Relaxed crystal structures

Li4CuSbO5 (C2/m), relaxed in r2SCAN:
{"group": "C2/m", "cell": {"a": 10.165, "b": 3.996, "c": 6.272, "beta": 118.05}, "sites": [["Li", "4i", 0.2888, 0, 0.1511], ["Li", "4i", 0.3214, 0, 0.6501], ["Cu", "2a", 0, 0, 0], ["Sb", "2c", 0, 0, 0.5], ["O", "2d", 0, 0.5, 0.5], ["O", "4i", 0.1251, 0, 0.3266], ["O", "4i", 0.1877, 0, 0.7983]]}

Li2NbSbO6 (C2), relaxed in r2SCAN:
{"group": "C2", "cell": {"a": 5.383, "b": 9.018, "c": 5.33, "beta": 114.56}, "sites": [["Li", "4c", 0.1633, 0, 0.3599], ["Nb", "2a", 0, 0.3278, 0], ["Sb", "2a", 0, 0.669, 0], ["O", "4c", 0.7136, 0.0018, 0.2373], ["O", "4c", 0.2703, 0.1793, 0.2124], ["O", "4c", 0.2682, 0.8217, 0.2131]]}

Li2NbSbO6 (R3), relaxed in r2SCAN:
{"group": "R3", "cell": {"a": 5.227, "c": 14.253}, "sites": [["Li", "3a", 0, 0, 0.365], ["Li", "3a", 0, 0, 0.6423], ["Nb", "3a", 0, 0, 0.1581], ["Sb", "3a", 0, 0, 0.8595], ["O", "9b", 0.3142, 0.029, 0.2558], ["O", "9b", 0.6865, 0.9753, 0.7686]]}

Li3TiSbO6 (C2), relaxed in r2SCAN:
{"group": "C2", "cell": {"a": 5.231, "b": 8.915, "c": 5.195, "beta": 111.02}, "sites": [["Li", "2b", 0, 0.5, 0.5], ["Li", "2b", 0, 0.1659, 0.5], ["Li", "2b", 0, 0.8628, 0.5], ["Ti", "2a", 0, 0.3431, 0], ["Sb", "2a", 0, 0.6813, 0], ["O", "4c", 0.6993, 1.0131, 0.2416], ["O", "4c", 0.2715, 0.2057, 0.2317], ["O", "4c", 0.2764, 0.8236, 0.2353]]}

Li3TiSbO6 (C2), relaxed in r2SCAN:
{"group": "C2", "cell": {"a": 5.071, "b": 9.188, "c": 5.08, "beta": 105.83}, "sites": [["Li", "2a", 0, 0, 0], ["Li", "2b", 0, 0.1709, 0.5], ["Li", "2b", 0, 0.8477, 0.5], ["Ti", "2a", 0, 0.3404, 0], ["Sb", "2a", 0, 0.6655, 0], ["O", "4c", 0.7217, 1.0035, 0.2054], ["O", "4c", 0.2403, 0.1941, 0.2274], ["O", "4c", 0.2427, 0.8155, 0.2252]]}

Li2BiSbO6 (C2), relaxed in r2SCAN:
{"group": "C2", "cell": {"a": 5.452, "b": 9.273, "c": 5.287, "beta": 113.88}, "sites": [["Li", "4c", 0.1536, 0, 0.3514], ["Bi", "2a", 0, 0.3292, 0], ["Sb", "2a", 0, 0.6676, 0], ["O", "4c", 0.7246, 0.0061, 0.2397], ["O", "4c", 0.2784, 0.1709, 0.2205], ["O", "4c", 0.2564, 0.8184, 0.2239]]}

LiSbO2 (C2/c), relaxed in r2SCAN:
{"group": "C2/c", "cell": {"a": 7.39, "b": 7.379, "c": 5.706, "beta": 133.82}, "sites": [["Li", "4e", 0, 0.6908, 0.25], ["Sb", "4e", 0, 0.1068, 0.25], ["O", "8f", 0.1992, 0.0805, 0.0907]]}

Li2NbSbO6 (P-1), relaxed in r2SCAN:
{"group": "P-1", "cell": {"a": 5.231, "b": 5.241, "c": 10.628, "alpha": 99.23, "beta": 104.9, "gamma": 119.07}, "sites": [["Li", "2i", 0.1812, 0.1486, 0.1819], ["Li", "2i", 0.1671, 0.142, 0.6785], ["Sb", "2i", 0.6709, 0.3323, 0.0024], ["Nb", "2i", 0.6916, 0.3486, 0.5268], ["O", "2i", 0.7289, 0.7162, 0.1171], ["O", "2i", 0.103, 0.4429, 0.1088], ["O", "2i", 0.4605, 0.0845, 0.1101], ["O", "2i", 0.7267, 0.7186, 0.6174], ["O", "2i", 0.1022, 0.4397, 0.6069], ["O", "2i", 0.4535, 0.076, 0.6083]]}

Li2TaSbO6 (P-1), relaxed in r2SCAN:
{"group": "P-1", "cell": {"a": 5.235, "b": 5.236, "c": 10.632, "alpha": 100.8, "beta": 103.3, "gamma": 118.87}, "sites": [["Li", "2i", 0.1694, 0.155, 0.1798], ["Li", "2i", 0.1649, 0.1535, 0.6793], ["Sb", "2i", 0.6703, 0.3312, 0.0011], ["Ta", "2i", 0.6793, 0.3383, 0.5117], ["O", "2i", 0.7239, 0.7184, 0.1169], ["O", "2i", 0.0974, 0.4465, 0.1085], ["O", "2i", 0.4545, 0.0894, 0.1092], ["O", "2i", 0.7176, 0.7148, 0.618], ["O", "2i", 0.0952, 0.4428, 0.6059], ["O", "2i", 0.4483, 0.0825, 0.6067]]}

Li2TaSbO6 (R3), relaxed in r2SCAN:
{"group": "R3", "cell": {"a": 5.127, "c": 13.676}, "sites": [["Li", "3a", 0, 0, 0.284], ["Li", "3a", 0, 0, 0.79], ["Ta", "3a", 0, 0, 0.0047], ["Sb", "3a", 0, 0, 0.5037], ["O", "9b", 0.0456, 0.3436, 0.0797], ["O", "9b", 0.6564, 0.9557, 0.5792]]}

Li2TaSbO6 (P2/c), relaxed in r2SCAN:
{"group": "P2/c", "cell": {"a": 4.938, "b": 8.554, "c": 5.192, "beta": 90.51}, "sites": [["Li", "2e", 0, 0.6856, 0.25], ["Li", "2f", 0.5, 0.8106, 0.25], ["Sb", "2e", 0, 0.0941, 0.25], ["Ta", "2f", 0.5, 0.4042, 0.25], ["O", "4g", 0.2443, 0.2518, 0.1007], ["O", "4g", 0.2084, 0.0786, 0.5764], ["O", "4g", 0.2983, 0.4189, 0.5746]]}
